Relaxed structures: P63/mmc Ti2AlN(0001) on Fd-3m MgCu2(111)

3 cells of Ti2AlN(0001) on 1 of MgCu2(111), with [01-10] along [10-1]; the film is strained by −4.8% and −4.8% in the plane and +2.8% along its normal. The learned potential PET-MAD placed the film on the substrate, for up to three pairs of terminations. DFT then relaxed up to 6 Å on each side of the interface, with the rest of the substrate held and the rest of the film rigid, and the same atoms of each slab alone.

The interface (6 Al, 12 Cu, 6 Mg, 6 N and 12 Ti atoms), relaxed in r2SCAN+rVV10:
42
Lattice="4.9071 0 0 -2.4536 4.2497 0 0 0 38.4" pbc="T T F"
Mg 2.45 4.249 7.198
Cu -0.001 2.834 7.615
Mg 2.452 1.415 8.129
Cu -0.002 1.418 9.607
Cu -1.229 3.538 9.606
Cu 1.224 3.542 9.608
Mg 2.453 1.416 11.125
Cu 2.453 4.249 11.597
Mg 0 2.833 12.08
Cu 1.221 0.697 13.586
Cu 3.684 0.705 13.58
Cu 2.452 2.833 13.582
Mg 0.004 2.831 15.086
Cu 2.453 1.417 15.549
Mg 0.003 0.005 16.225
Cu 1.206 2.098 17.544
Cu -1.236 2.166 17.542
Cu 0.042 4.242 17.543
Ti -2.451 4.246 19.521
Ti 2.453 1.411 19.711
Ti 0.003 2.826 19.721
N 4.096 1.395 20.865
N 1.645 2.839 20.871
N -0.834 4.245 20.867
Ti 0.813 1.402 22.078
Ti 3.267 2.831 22.073
Ti 0.824 4.242 22.074
Al 2.454 1.412 24.355
Al 0 2.828 24.355
Al 2.454 4.245 24.355
Ti 0.819 1.408 26.608
Ti 3.272 2.825 26.608
Ti 0.819 4.242 26.608
N 4.09 1.408 27.816
N 1.637 2.825 27.816
N -0.817 4.241 27.816
Ti 2.457 1.407 29.025
Ti 0.004 2.823 29.025
Ti 2.457 4.24 29.025
Al 0.824 1.403 31.287
Al 3.277 2.82 31.287
Al 0.824 4.237 31.287

The strained slab of P63/mmc Ti2AlN(0001) alone (6 Al, 6 N and 12 Ti atoms), relaxed in r2SCAN+rVV10:
24
Lattice="4.9071 0 0 -2.4536 4.2497 0 0 0 25.6" pbc="T T F"
Ti 2.45 1.411 6.994
Ti -0.004 2.828 6.994
Ti 2.45 4.244 6.994
N 4.083 1.407 8.183
N 1.629 2.823 8.183
N -0.824 4.24 8.183
Ti 0.81 1.404 9.39
Ti 3.263 2.821 9.39
Ti 0.81 4.237 9.39
Al 2.447 1.41 11.675
Al -0.007 2.826 11.675
Al 2.447 4.243 11.675
Ti 0.812 1.407 13.928
Ti 3.266 2.823 13.928
Ti 0.812 4.24 13.928
N 4.084 1.406 15.135
N 1.63 2.823 15.135
N -0.823 4.239 15.135
Ti 2.45 1.405 16.345
Ti -0.003 2.821 16.345
Ti 2.45 4.238 16.345
Al 0.817 1.402 18.607
Al 3.27 2.818 18.607
Al 0.817 4.235 18.607

The interface (6 Al, 12 Cu, 6 Mg, 6 N and 12 Ti atoms), relaxed in r2SCAN+rVV10:
42
Lattice="4.9071 0 0 -2.4536 4.2497 0 0 0 38.4" pbc="T T F"
Cu 2.451 0.022 7.292
Cu 1.243 2.114 7.292
Cu 3.661 2.115 7.293
Mg 2.452 4.248 8.582
Cu -0.001 2.834 9.205
Mg 2.454 1.415 9.707
Cu 0.001 1.415 11.175
Cu -1.228 3.543 11.175
Cu 1.23 3.544 11.174
Mg 2.459 1.412 12.656
Cu -2.447 4.246 13.164
Mg 0.002 2.829 13.687
Cu 1.247 0.712 15.147
Cu 3.657 0.704 15.142
Cu 2.457 2.79 15.137
Mg -0.003 2.815 16.765
Mg 2.452 4.229 17.28
Cu 2.457 1.4 17.366
Ti -0.825 1.428 19.6
Ti 1.623 2.808 19.602
Ti -0.797 4.241 19.604
N 0.817 1.403 20.804
N 3.267 2.829 20.803
N 0.823 4.244 20.805
Ti 2.452 1.408 22.006
Ti 0 2.822 22.023
Ti 2.452 4.241 22.014
Al 4.089 1.409 24.295
Al 1.635 2.825 24.295
Al -0.818 4.242 24.295
Ti 2.454 1.405 26.548
Ti 0.001 2.822 26.548
Ti 2.454 4.238 26.548
N 0.819 1.405 27.756
N 3.272 2.821 27.756
N 0.819 4.238 27.756
Ti 4.092 1.404 28.966
Ti 1.639 2.82 28.966
Ti -0.815 4.237 28.966
Al 2.459 1.4 31.227
Al 0.006 2.817 31.227
Al 2.459 4.234 31.227

The interface (6 Al, 12 Cu, 6 Mg, 6 N and 12 Ti atoms), relaxed in r2SCAN+rVV10:
42
Lattice="4.9071 0 0 -2.4536 4.2497 0 0 0 38.4" pbc="T T F"
Cu 0 2.834 7.045
Mg 2.453 1.415 7.524
Cu -0.006 1.416 8.967
Cu -1.229 3.545 8.967
Cu 1.226 3.541 8.97
Mg 2.453 1.413 10.487
Cu 0 0.001 10.946
Mg 0.001 2.83 11.46
Cu 2.457 2.836 12.942
Cu 1.241 0.717 12.953
Cu 3.681 0.716 12.957
Mg 0.033 2.829 14.399
Cu 2.44 1.461 15.02
Mg -2.399 4.241 15.302
Cu -1.023 2.199 16.883
Mg 2.614 0.068 17.264
Cu 1.475 2.245 17.494
Cu 0.174 0.178 17.814
Ti -1.01 2.239 19.653
Ti 1.455 0.818 19.881
Ti 1.436 3.626 19.859
N 3.092 0.816 21.015
N 0.607 2.217 21.011
N -1.823 3.626 21.014
Ti -0.199 0.807 22.219
Ti 2.269 2.218 22.224
Ti -0.198 3.623 22.231
Al 1.443 0.804 24.505
Al -1.011 2.221 24.505
Al 1.443 3.637 24.505
Ti -0.192 0.801 26.758
Ti 2.262 2.217 26.758
Ti -0.192 3.634 26.758
N 3.08 0.8 27.965
N 0.626 2.217 27.965
N -1.827 3.634 27.965
Ti 1.446 0.799 29.175
Ti -1.007 2.216 29.175
Ti 1.446 3.632 29.175
Al -0.187 0.796 31.437
Al 2.267 2.212 31.437
Al -0.187 3.629 31.437
